Relaxed structures: I4/m Nb5Te4(100) on R-3m MgB9N(10-11)

2 cells of Nb5Te4(100) on 2 of MgB9N(10-11), with [001] along [1-10-1]; the film is strained by +1.2% and −2.9% in the plane and +1.2% along its normal. The learned potential PET-MAD placed the film on the substrate, for up to three pairs of terminations. DFT then relaxed up to 6 Å on each side of the interface, with the rest of the substrate held and the rest of the film rigid, and the same atoms of each slab alone.

The interface (144 B, 16 Mg, 16 N, 30 Nb and 24 Te atoms), relaxed in r2SCAN+rVV10:
230
Lattice="2.7379 6.8397 0 -8.2138 6.8397 0 0 0 48" pbc="T T F"
B -1.346 2.938 6.608
B -2.734 3.965 6.553
B -6.867 9.777 6.609
B -4.084 9.778 6.608
B -1.391 9.777 6.609
B -5.472 10.805 6.553
B -6.304 8.076 6.655
B -4.649 8.076 6.654
B -0.828 8.076 6.655
B 0.827 8.076 6.654
Mg -5.486 5.531 6.801
Mg -0.01 5.531 6.801
N 0.002 3.392 7.095
N -2.736 10.232 7.095
B -2.738 5.515 7.162
B -5.476 12.354 7.162
B -7.364 6.999 7.328
B -3.589 6.996 7.328
B -1.888 6.999 7.328
B 1.886 6.996 7.328
B -2.738 2.495 7.547
B -5.476 9.335 7.547
B 0.001 3.464 8.635
B -2.737 10.303 8.635
B -3.601 5.846 8.675
B -1.873 5.848 8.675
B 1.875 5.846 8.675
B -4.611 12.687 8.675
B 0 0.511 8.829
B -2.738 7.351 8.829
N -2.737 2.559 9.044
N -5.475 9.398 9.044
Mg -5.476 7.358 9.378
Mg 0 7.358 9.378
B -4.591 4.764 9.517
B -0.884 4.764 9.516
B 0.885 4.764 9.517
B -3.622 11.603 9.516
B -1.453 3.057 9.626
B -6.759 9.896 9.626
B -4.191 9.897 9.626
B -1.283 9.896 9.626
B 0.001 1.99 9.656
B -2.737 8.829 9.656
B -5.476 5.102 11.015
B 0 5.102 11.015
B -0.885 2.356 11.143
B 0.885 2.356 11.143
B -4.021 4.058 11.076
B -1.455 4.058 11.076
B 1.455 4.058 11.076
B -3.623 9.195 11.143
B -1.853 9.195 11.143
B -4.193 10.898 11.076
Mg -2.738 6.589 11.236
Mg -5.476 13.429 11.236
N -2.738 4.56 11.718
N -5.476 11.4 11.718
B -5.476 6.584 11.828
B 0 6.584 11.828
B 0 3.627 12.042
B -6.347 8.106 11.984
B -4.605 8.106 11.984
B -0.871 8.106 11.984
B 0.871 8.106 11.984
B -2.738 10.467 12.042
B -2.738 4.572 13.239
B -5.476 11.412 13.239
B -6.347 6.933 13.296
B -4.605 6.933 13.296
B -0.871 6.933 13.296
B 0.871 6.933 13.296
B -5.476 8.454 13.452
B 0 8.454 13.452
N 0 3.639 13.562
N -2.738 10.479 13.562
Mg 0 1.61 14.044
Mg -2.738 8.45 14.044
B -3.623 5.843 14.138
B -1.853 5.843 14.138
B 1.853 5.843 14.138
B -4.591 12.683 14.138
B -4.193 4.141 14.204
B -1.283 4.141 14.204
B 1.283 4.141 14.204
B -4.021 10.981 14.204
B -2.738 3.097 14.265
B -5.476 9.937 14.265
B -2.738 6.198 15.629
B -5.476 13.037 15.629
B -4.193 5.154 15.69
B -1.283 5.154 15.69
B 1.283 5.154 15.69
B -4.021 11.994 15.69
B -3.623 3.452 15.756
B -1.853 3.452 15.756
B -6.361 10.291 15.756
B -4.591 10.291 15.756
Mg -5.476 7.685 15.85
Mg 0 7.685 15.85
N -5.476 5.656 16.332
N 0 5.656 16.332
B 0 0.841 16.442
B -2.738 7.68 16.442
B -0.871 2.362 16.598
B 0.871 2.362 16.598
B -3.609 9.202 16.598
B -1.867 9.202 16.598
B -2.738 4.723 16.656
B -5.476 11.563 16.656
B -0.871 1.19 17.91
B -5.476 5.668 17.852
B 0 5.668 17.852
B -7.342 8.029 17.91
B -3.609 8.029 17.91
B -1.867 8.029 17.91
B 0 2.711 18.066
B -2.738 9.55 18.066
N -2.738 4.735 18.176
N -5.476 11.575 18.176
Mg -2.738 2.706 18.658
Mg -5.476 9.546 18.658
B -4.021 5.237 18.818
B -1.455 5.237 18.818
B 1.455 5.237 18.818
B -6.361 6.939 18.752
B -4.591 6.939 18.752
B -0.885 6.939 18.752
B 0.885 6.939 18.752
B -4.193 12.077 18.818
B 0 4.193 18.879
B -2.738 11.033 18.879
B -5.478 7.31 20.245
B 0.001 7.321 20.21
B -6.922 6.242 20.29
B -4.028 6.254 20.306
B -1.459 6.265 20.295
B 1.452 6.255 20.279
B -4.597 4.558 20.379
B -0.881 4.571 20.39
B 0.887 4.569 20.39
B -3.618 11.393 20.382
Mg 0.052 1.901 20.464
Mg -2.778 8.785 20.505
N -2.743 6.738 20.942
N -5.476 13.553 20.893
B -5.466 8.809 21.049
B -0.002 8.814 20.976
B -3.607 3.462 21.192
B -1.865 3.477 21.229
B -4.602 10.319 21.238
B -5.477 5.839 21.296
B -0.003 5.897 21.258
B -6.33 10.333 21.252
B -5.454 13.56 22.389
B -1.876 2.238 22.465
B -2.747 6.708 22.462
B -6.333 9.119 22.538
B -0.862 9.095 22.476
B -4.626 9.112 22.552
B -2.778 3.807 22.696
N -5.486 5.853 22.847
N -0.017 5.921 22.801
B -5.442 10.621 22.783
Mg 0.055 3.788 22.895
B -0.819 1.151 23.227
B -1.914 8.013 23.189
Mg -2.754 10.663 23.168
B -7.35 8.003 23.265
B -3.654 7.988 23.308
B -1.382 6.219 23.448
B -4.166 6.31 23.426
B 1.382 6.25 23.425
B -6.813 6.376 23.393
B -2.809 5.273 23.578
B -5.426 12.16 23.568
Nb 0.006 7.685 24.513
Te -1.305 3.185 25.326
Te -2.698 8.553 25.338
Nb 0.053 0.587 25.37
Nb 1.2 4.918 25.647
Nb -1.528 5.879 25.9
Te -6.067 9.016 26.646
Te -4.455 12.286 27.035
Nb 1.006 6.579 27.603
Nb -0.385 3.188 27.826
Te -3.153 4.237 28.18
Te -1.573 7.579 28.317
Nb -7.446 7.738 28.797
Nb -6.212 10.932 28.823
Nb -2.188 2.041 29.648
Nb -0.95 5.207 29.648
Te -5.04 6.805 29.871
Te -3.698 10.179 29.873
Te 1.625 6.346 30.489
Te 0.235 2.929 30.712
Nb -3.989 4.423 30.913
Nb -2.62 7.843 30.913
Nb -5.543 8.923 31.661
Nb -4.174 12.343 31.661
Te -1.723 5.539 32.265
Te -0.354 8.959 32.265
Nb -4.466 6.567 32.888
Nb -3.097 9.987 32.888
Te -7.207 7.615 33.508
Te -5.838 11.034 33.508
Nb -3.388 4.223 34.117
Nb -2.019 7.643 34.117
Nb -6.309 5.305 34.858
Nb -4.94 8.725 34.858
Te -0.936 3.349 35.14
Te 0.433 6.768 35.14
Te -3.899 6.366 35.882
Te -2.53 9.786 35.882
Nb 0.165 0.968 36.151
Nb 1.534 4.388 36.151
Nb -1.46 5.536 36.879
Nb -0.091 8.956 36.879
Te -5.831 8.921 37.607
Te -4.462 12.341 37.607
Nb -0.365 3.139 37.963
Nb 1.004 6.559 37.963
Te -2.973 4.165 38.879
Te -1.604 7.584 38.879
Nb -7.733 7.678 39.395
Nb -6.364 11.098 39.395
Nb -1.829 1.736 39.948
Nb -0.46 5.155 39.948
Te 0.399 2.841 41.504
Te 1.768 6.261 41.504

The strained slab of I4/m Nb5Te4(100) alone (30 Nb and 24 Te atoms), relaxed in r2SCAN+rVV10:
54
Lattice="2.7379 6.8397 0 -8.2138 6.8397 0 0 0 30.72" pbc="T T F"
Te -1.31 2.782 6.756
Te 0.133 6.17 6.947
Nb -0.387 0.586 8.354
Nb 0.88 3.752 8.354
Nb -1.39 4.681 8.9
Nb 0.056 8.283 8.892
Te -4.778 11.716 9.328
Te -6.075 8.268 9.513
Nb 0.822 5.895 10.237
Nb -0.513 2.463 10.357
Te -1.937 6.965 10.631
Te -3.24 3.522 10.767
Nb -7.668 6.832 11.447
Nb -6.232 10.417 11.441
Nb -1.006 4.731 12.147
Nb 0.276 7.962 12.137
Te -5.204 6.102 12.418
Te -3.825 9.536 12.414
Te 0.05 2.249 13.171
Te 1.426 5.665 13.218
Nb -4.133 3.745 13.424
Nb -2.764 7.164 13.424
Nb -5.686 8.244 14.171
Nb -4.317 11.664 14.171
Te -1.866 4.86 14.775
Te -0.497 8.28 14.775
Nb -4.609 5.888 15.399
Nb -3.241 9.308 15.399
Te -7.351 6.936 16.019
Te -5.982 10.355 16.019
Nb -3.532 3.544 16.628
Nb -2.163 6.964 16.628
Nb -5.084 8.046 17.368
Nb -3.715 11.466 17.368
Te -1.079 2.67 17.65
Te 0.29 6.089 17.65
Te -4.043 5.687 18.392
Te -2.674 9.107 18.392
Nb 0.021 0.289 18.661
Nb 1.39 3.709 18.661
Nb -1.603 4.857 19.39
Nb -0.234 8.277 19.39
Te -5.974 8.242 20.118
Te -4.605 11.662 20.118
Nb -0.508 2.46 20.474
Nb 0.861 5.88 20.474
Te -3.116 3.486 21.39
Te -1.747 6.905 21.39
Nb -7.876 6.999 21.905
Nb -6.507 10.419 21.905
Nb -0.604 4.476 22.459
Nb 0.765 7.896 22.459
Te 0.256 2.162 24.015
Te 1.624 5.582 24.015

The interface (144 B, 16 Mg, 16 N, 30 Nb and 24 Te atoms), relaxed in r2SCAN+rVV10:
230
Lattice="2.7379 6.8397 0 -8.2138 6.8397 0 0 0 50.4" pbc="T T F"
B 0 3.509 7.426
B -2.738 10.348 7.426
B -3.538 5.949 7.528
B 1.938 5.949 7.528
B -1.937 5.95 7.529
B -4.675 12.79 7.529
B -0.003 0.467 7.574
B -2.741 7.307 7.574
N -2.737 2.497 7.674
N -5.475 9.336 7.674
Mg -5.471 7.343 7.895
Mg 0.005 7.343 7.895
B -4.571 4.779 8.098
B -0.9 4.781 8.095
B 0.905 4.779 8.098
B -3.638 11.621 8.095
B 0.001 2.02 8.207
B -1.503 3.034 8.162
B -2.737 8.86 8.207
B -6.711 9.876 8.159
B -4.241 9.874 8.162
B -1.235 9.876 8.159
B -5.475 5.128 9.622
B 0.001 5.128 9.622
B -0.881 2.346 9.75
B 0.882 2.346 9.749
B -4.022 4.061 9.683
B -1.452 4.062 9.683
B 1.453 4.06 9.683
B -3.619 9.186 9.75
B -1.856 9.186 9.749
B -4.19 10.902 9.683
Mg -2.738 6.588 9.925
Mg -5.476 13.428 9.925
N -2.737 4.525 10.322
N -5.475 11.364 10.322
B -5.476 6.608 10.415
B 0 6.608 10.415
B 0.001 3.638 10.62
B -6.347 8.105 10.583
B -4.605 8.107 10.585
B -0.872 8.105 10.583
B 0.871 8.107 10.585
B -2.737 10.478 10.62
B -2.738 4.572 11.823
B -5.476 11.412 11.823
B -6.347 6.933 11.881
B -4.605 6.933 11.881
B -0.871 6.933 11.881
B 0.871 6.933 11.881
B -5.476 8.454 12.036
B 0 8.454 12.036
N 0 3.639 12.146
N -2.738 10.479 12.146
Mg 0 1.61 12.628
Mg -2.738 8.45 12.628
B -3.623 5.843 12.722
B -1.853 5.843 12.722
B 1.853 5.843 12.722
B -4.591 12.683 12.722
B -2.738 3.097 12.849
B -4.193 4.141 12.788
B -1.283 4.141 12.788
B 1.283 4.141 12.788
B -5.476 9.937 12.849
B -4.021 10.981 12.788
B -2.738 6.198 14.214
B -5.476 13.037 14.214
B -3.623 3.452 14.341
B -1.853 3.452 14.341
B -4.193 5.154 14.274
B -1.283 5.154 14.274
B 1.283 5.154 14.274
B -6.361 10.291 14.341
B -4.591 10.291 14.341
B -4.021 11.994 14.274
Mg -5.476 7.685 14.434
Mg 0 7.685 14.434
N -5.476 5.656 14.916
N 0 5.656 14.916
B 0 0.841 15.026
B -2.738 7.68 15.026
B -0.871 2.362 15.182
B 0.871 2.362 15.182
B -2.738 4.723 15.24
B -3.609 9.202 15.182
B -1.867 9.202 15.182
B -5.476 11.563 15.24
B -5.476 5.668 16.436
B 0 5.668 16.436
B -0.871 1.19 16.494
B -7.342 8.029 16.494
B -3.609 8.029 16.494
B -1.867 8.029 16.494
B 0 2.711 16.65
B -2.738 9.55 16.65
N -2.738 4.735 16.76
N -5.476 11.575 16.76
Mg -2.738 2.706 17.242
Mg -5.476 9.546 17.242
B -6.361 6.939 17.336
B -4.591 6.939 17.336
B -0.885 6.939 17.336
B 0.885 6.939 17.336
B -4.021 5.237 17.402
B -1.455 5.237 17.402
B 1.455 5.237 17.402
B -4.193 12.077 17.402
B 0 4.193 17.463
B -2.738 11.033 17.463
B -5.476 7.294 18.827
B 0 7.294 18.827
B -6.931 6.25 18.888
B -4.021 6.25 18.888
B -1.455 6.25 18.888
B 1.455 6.25 18.888
Mg 0 1.942 19.048
B -4.591 4.548 18.954
B -0.885 4.548 18.954
B 0.885 4.548 18.954
Mg -2.738 8.781 19.048
B -3.623 11.387 18.954
N -2.738 6.752 19.53
N -5.476 13.592 19.53
B -5.476 8.776 19.64
B 0 8.776 19.64
B -3.609 3.458 19.796
B -1.867 3.458 19.796
B -6.347 10.298 19.796
B -4.605 10.298 19.796
B -5.476 5.819 19.854
B 0 5.819 19.854
B -5.478 13.598 21.046
B -1.876 2.273 21.113
B -2.743 6.764 21.065
B -6.35 9.126 21.103
B -4.606 9.136 21.107
B -0.857 9.118 21.115
B -5.482 10.655 21.24
B -2.74 3.791 21.286
N -5.468 5.841 21.369
N -0.007 5.861 21.37
Mg -0.12 3.817 21.768
Mg -2.662 10.632 21.824
B -7.327 8.035 21.946
B -0.882 1.194 21.957
B -6.765 6.313 21.981
B -4.185 6.327 22.007
B -1.281 6.341 22.039
B 1.282 6.331 22.014
B -3.6 8.07 21.952
B -1.85 8.06 21.972
B -2.738 5.273 22.122
B -5.487 12.122 22.053
B -4.187 7.388 23.438
B 0.008 1.524 23.48
B -6.756 7.312 23.454
B -1.216 7.407 23.549
B 1.241 7.36 23.53
B -2.7 8.451 23.512
Mg -5.529 9.813 23.524
B -4.587 12.453 23.532
B 1.821 5.618 23.583
B -3.601 5.676 23.649
B -1.803 5.683 23.641
B -0.053 3.086 24.084
B 0.836 4.42 24.135
N -5.479 7.736 24.101
N 0.021 7.878 24.101
B -0.83 4.454 24.19
B -2.698 10.013 24.225
Mg -2.679 3.023 24.26
B -3.54 11.395 24.263
B -8.187 6.872 24.354
B -2.727 6.962 24.498
B -4.601 4.558 24.642
Nb -4.619 6.569 25.582
Te -5.47 9.925 26.34
Te -7.603 6.801 26.496
Nb -3.04 11.201 26.825
Te -3.491 5.485 28.131
Te -2.002 8.85 28.281
Nb -7.101 8.954 28.264
Nb -5.926 11.845 28.283
Nb -6.116 6.391 29.051
Nb -4.647 9.657 29.082
Te 0.119 4.188 29.669
Te 1.976 7.432 29.769
Nb -3.75 7.32 30.247
Nb -2.281 10.967 30.186
Nb -6.686 8.773 31.02
Nb -5.438 11.819 30.991
Te -2.734 3.223 31.398
Te -1.347 6.668 31.406
Te -5.74 6.228 32
Te -4.197 9.585 31.98
Nb -0.283 4.282 32.402
Nb 1.086 7.702 32.402
Nb -3.205 5.362 33.15
Nb -1.836 8.782 33.15
Te 0.615 1.978 33.754
Te 1.984 5.398 33.754
Nb -2.129 3.006 34.378
Nb -0.76 6.426 34.378
Te -3.501 7.474 34.998
Te -2.132 10.893 34.998
Nb 0.318 4.082 35.607
Nb 1.687 7.502 35.607
Nb -2.603 5.164 36.347
Nb -1.234 8.584 36.347
Te -6.812 6.627 36.629
Te -5.443 10.047 36.629
Te -1.562 2.805 37.371
Te -0.193 6.225 37.371
Nb -4.343 7.667 37.64
Nb -2.974 11.086 37.64
Nb -7.336 8.815 38.369
Nb -5.967 12.235 38.369
Te -3.494 5.36 39.097
Te -2.125 8.78 39.097
Nb -6.241 6.418 39.452
Nb -4.872 9.838 39.452
Te -0.636 0.604 40.369
Te 0.733 4.023 40.369
Nb -4.027 7.537 40.884
Nb -2.658 10.957 40.884
Nb -6.337 8.434 41.438
Nb -4.968 11.854 41.438
Te -5.477 6.12 42.994
Te -4.109 9.54 42.994
